Relaxed structures: Fm-3m Pt(111) on Pnma NiSi(011)

15 cells of Pt(111) on 3 of NiSi(011), with [01-1] along [11-1]; the film is strained by +0.2% and −1.4% in the plane and +1.0% along its normal. The learned potential PET-MAD placed the film on the substrate, for up to three pairs of terminations. DFT then relaxed up to 6 Å on each side of the interface, with the rest of the substrate held and the rest of the film rigid, and the same atoms of each slab alone.

The interface (Ni60Pt90Si60), relaxed in r2SCAN+rVV10:
210
Lattice="5.109 6.486 0 -10.218 6.486 0 0 0 40.32" pbc="T T F"
Si -3.428 4.678 7.045
Si 1.681 4.678 7.045
Si -3.428 11.164 7.045
Si 0.875 1.439 7.054
Si -4.234 7.925 7.054
Si 0.875 7.925 7.054
Ni -5.11 3.39 7.776
Ni -0.001 3.39 7.776
Ni -7.664 6.631 7.777
Ni -2.555 6.631 7.777
Ni 2.554 6.631 7.777
Ni -5.11 9.876 7.776
Ni -2.623 2.756 8.023
Ni -5.039 5.998 8.017
Ni 0.07 5.998 8.017
Ni -7.732 9.242 8.023
Ni -2.623 9.242 8.023
Ni -5.039 12.484 8.017
Si -0.932 1.446 8.699
Si -6.731 4.692 8.696
Si -1.622 4.692 8.696
Si 3.487 4.692 8.696
Si -6.041 7.932 8.699
Si -0.932 7.932 8.699
Si -4.172 2.918 9.761
Si 0.937 2.918 9.761
Si -8.6 6.159 9.76
Si -3.492 6.159 9.76
Si 1.617 6.159 9.76
Si -4.172 9.404 9.761
Ni -2.502 1.607 10.495
Ni -5.161 4.851 10.495
Ni -0.052 4.851 10.495
Ni -7.611 8.094 10.495
Ni -2.502 8.094 10.495
Ni -5.161 11.337 10.495
Ni 0.027 1.036 10.821
Ni -2.58 4.28 10.825
Ni 2.529 4.28 10.825
Ni -5.082 7.522 10.821
Ni 0.027 7.522 10.821
Ni -2.58 10.766 10.825
Si -0.921 2.966 11.606
Si -6.741 6.21 11.604
Si -1.632 6.21 11.604
Si 3.477 6.21 11.604
Si -6.03 9.451 11.606
Si -0.921 9.451 11.606
Si -4.195 4.574 12.547
Si 0.914 4.574 12.547
Si -8.578 7.817 12.547
Si -3.469 7.817 12.547
Si 1.64 7.817 12.547
Si -4.195 11.06 12.547
Ni -0.041 0.033 13.323
Ni -2.513 3.276 13.323
Ni -5.15 6.519 13.323
Ni -0.041 6.519 13.323
Ni -7.622 9.762 13.323
Ni -2.513 9.762 13.323
Ni 0.041 2.69 13.674
Ni -7.704 5.933 13.674
Ni -2.595 5.933 13.674
Ni 2.513 5.933 13.674
Ni -5.068 9.176 13.674
Ni 0.041 9.176 13.674
Si -1.64 1.392 14.45
Si -6.023 4.635 14.45
Si -0.914 4.635 14.45
Si -6.749 7.878 14.45
Si -1.64 7.878 14.45
Si -6.023 11.121 14.45
Si -3.48 3.021 15.397
Si 1.652 3.019 15.411
Si -9.296 6.261 15.415
Si -4.205 6.27 15.404
Si 0.933 6.268 15.408
Si -3.477 9.507 15.41
Ni -2.514 4.979 16.13
Ni -0.019 1.708 16.182
Ni -7.634 4.955 16.2
Ni 2.607 4.959 16.184
Ni -5.149 8.197 16.188
Ni -0.047 8.191 16.165
Ni -5.082 4.384 16.508
Ni 0.07 4.403 16.507
Ni -7.7 7.63 16.538
Ni -2.602 7.622 16.526
Ni 2.533 7.628 16.523
Ni -5.061 10.874 16.528
Si -1.597 3.104 17.207
Si -6.057 6.317 17.332
Si -0.965 6.303 17.34
Si -6.708 9.566 17.327
Si -1.639 9.556 17.3
Si 4.177 6.308 17.353
Si -3.459 4.729 18.21
Si 0.915 7.861 18.23
Si 0.92 1.416 18.306
Si 1.656 4.689 18.292
Si -4.196 7.934 18.309
Si -3.481 11.16 18.334
Ni -5.132 3.388 18.941
Ni -0.057 3.402 18.971
Ni -2.607 2.749 19.115
Ni -7.609 6.602 19.105
Ni -2.487 6.642 19.095
Ni 2.619 6.645 19.082
Ni -5.179 9.89 19.091
Ni -5.045 5.981 19.294
Ni 0.021 5.964 19.316
Ni -7.697 9.215 19.288
Ni -2.576 9.2 19.304
Ni -5.08 12.509 19.372
Si -0.9 1.607 20.031
Si -6.73 4.635 20.048
Si -1.807 4.661 20.044
Si 3.353 4.727 20.096
Si -5.944 7.943 20.097
Si -0.673 8.013 20.06
Pt -5.119 3.387 21.648
Pt -3.424 5.551 21.599
Pt -2.426 2.925 21.724
Pt -8.841 6.424 21.669
Pt 0.974 7.269 21.662
Pt 0.333 2.524 21.78
Pt -6.122 6.049 21.822
Pt 3.694 6.76 21.826
Pt -5.389 10.725 21.835
Pt -4.432 8.173 21.867
Pt -7.248 8.634 21.909
Pt -2.758 10.307 21.893
Pt 1.969 4.678 21.956
Pt -0.656 5.142 21.967
Pt -1.824 7.705 21.989
Pt -3.635 3.998 24.044
Pt 0.104 0.95 24.112
Pt 2.476 7.878 24.092
Pt -0.225 8.335 24.14
Pt 1.777 3.119 24.233
Pt -0.933 3.539 24.176
Pt -6.336 4.422 24.153
Pt 3.513 5.289 24.223
Pt 0.784 5.753 24.238
Pt -1.953 6.139 24.224
Pt -4.646 6.572 24.153
Pt -7.39 6.995 24.152
Pt -2.979 8.766 24.247
Pt -5.702 9.191 24.211
Pt -3.975 11.359 24.17
Pt -1.126 1.959 26.431
Pt -2.16 4.55 26.45
Pt -4.861 4.987 26.425
Pt -8.626 8.008 26.442
Pt 1.267 8.895 26.397
Pt -5.207 12.352 26.449
Pt 0.557 4.139 26.479
Pt -7.582 5.42 26.45
Pt 2.281 6.313 26.472
Pt -0.453 6.747 26.476
Pt -3.181 7.154 26.47
Pt -5.901 7.585 26.454
Pt -1.454 9.325 26.462
Pt -4.201 9.763 26.472
Pt -6.928 10.186 26.483
Pt 0.382 2.517 28.719
Pt -2.343 2.95 28.719
Pt -5.068 3.382 28.719
Pt 2.085 4.679 28.719
Pt -0.64 5.112 28.719
Pt -3.365 5.544 28.719
Pt -6.089 5.977 28.719
Pt -8.814 6.409 28.719
Pt 3.788 6.841 28.719
Pt 1.063 7.274 28.719
Pt -1.662 7.706 28.719
Pt -4.386 8.139 28.719
Pt -7.111 8.571 28.719
Pt -2.684 10.301 28.719
Pt -5.408 10.733 28.719
Pt 0.157 0.932 30.989
Pt 1.86 3.094 30.989
Pt -0.865 3.526 30.989
Pt -3.59 3.959 30.989
Pt -6.315 4.391 30.989
Pt 3.563 5.256 30.989
Pt 0.838 5.688 30.989
Pt -1.887 6.121 30.989
Pt -4.612 6.553 30.989
Pt -7.337 6.985 30.989
Pt 2.541 7.85 30.989
Pt -0.184 8.283 30.989
Pt -2.909 8.715 30.989
Pt -5.634 9.147 30.989
Pt -3.931 11.309 30.989
Pt -1.091 1.937 33.299
Pt 0.612 4.099 33.299
Pt -2.113 4.531 33.299
Pt -4.838 4.964 33.299
Pt -7.563 5.396 33.299
Pt 2.315 6.261 33.299
Pt -0.41 6.693 33.299
Pt -3.135 7.126 33.299
Pt -5.86 7.558 33.299
Pt -8.585 7.991 33.299
Pt 1.293 8.855 33.299
Pt -1.432 9.288 33.299
Pt -4.157 9.72 33.299
Pt -6.881 10.153 33.299
Pt -5.179 12.315 33.299

The strained slab of Fm-3m Pt(111) alone (Pt90), relaxed in r2SCAN+rVV10:
90
Lattice="5.109 6.486 0 -10.218 6.486 0 0 0 25.6" pbc="T T F"
Pt 0.285 2.596 7.108
Pt -2.44 3.029 7.107
Pt -5.164 3.461 7.108
Pt 1.988 4.758 7.107
Pt -0.737 5.191 7.108
Pt -3.461 5.623 7.108
Pt -6.186 6.055 7.108
Pt -8.911 6.488 7.107
Pt 3.691 6.92 7.107
Pt 0.966 7.353 7.108
Pt -1.758 7.785 7.107
Pt -4.483 8.217 7.108
Pt -7.208 8.65 7.108
Pt -2.78 10.38 7.107
Pt -5.505 10.811 7.107
Pt 0.082 0.997 9.415
Pt 1.784 3.16 9.415
Pt -0.94 3.592 9.415
Pt -3.665 4.024 9.415
Pt -6.39 4.457 9.415
Pt 3.488 5.321 9.415
Pt 0.763 5.754 9.415
Pt -1.962 6.186 9.415
Pt -4.687 6.619 9.415
Pt -7.412 7.051 9.415
Pt 2.466 7.916 9.415
Pt -0.259 8.348 9.415
Pt -2.984 8.781 9.415
Pt -5.709 9.213 9.415
Pt -4.005 11.375 9.415
Pt -1.152 1.99 11.675
Pt 0.55 4.152 11.675
Pt -2.174 4.584 11.675
Pt -4.899 5.017 11.675
Pt -7.624 5.449 11.675
Pt 2.254 6.314 11.675
Pt -0.471 6.746 11.675
Pt -3.196 7.179 11.675
Pt -5.921 7.611 11.675
Pt -8.646 8.043 11.675
Pt 1.232 8.908 11.675
Pt -1.493 9.341 11.674
Pt -4.218 9.773 11.675
Pt -6.942 10.206 11.675
Pt -5.239 12.368 11.674
Pt 0.354 2.546 13.935
Pt -2.371 2.978 13.935
Pt -5.096 3.41 13.935
Pt 2.057 4.708 13.935
Pt -0.668 5.14 13.935
Pt -3.393 5.572 13.935
Pt -6.117 6.005 13.935
Pt -8.842 6.437 13.935
Pt 3.76 6.87 13.935
Pt 1.035 7.302 13.935
Pt -1.69 7.734 13.935
Pt -4.414 8.167 13.935
Pt -7.139 8.599 13.935
Pt -2.711 10.329 13.935
Pt -5.436 10.761 13.935
Pt 0.129 0.96 16.206
Pt 1.832 3.122 16.206
Pt -0.893 3.554 16.206
Pt -3.618 3.987 16.206
Pt -6.343 4.419 16.206
Pt 3.535 5.284 16.206
Pt 0.81 5.716 16.206
Pt -1.915 6.149 16.206
Pt -4.64 6.581 16.206
Pt -7.364 7.013 16.206
Pt 2.513 7.878 16.206
Pt -0.212 8.311 16.206
Pt -2.937 8.743 16.206
Pt -5.662 9.175 16.206
Pt -3.959 11.338 16.206
Pt -1.119 1.965 18.515
Pt 0.584 4.127 18.515
Pt -2.141 4.559 18.515
Pt -4.866 4.992 18.515
Pt -7.591 5.424 18.515
Pt 2.287 6.289 18.515
Pt -0.438 6.721 18.515
Pt -3.163 7.154 18.515
Pt -5.888 7.586 18.515
Pt -8.612 8.019 18.515
Pt 1.265 8.884 18.515
Pt -1.46 9.316 18.515
Pt -4.185 9.748 18.515
Pt -6.909 10.181 18.515
Pt -5.206 12.343 18.515
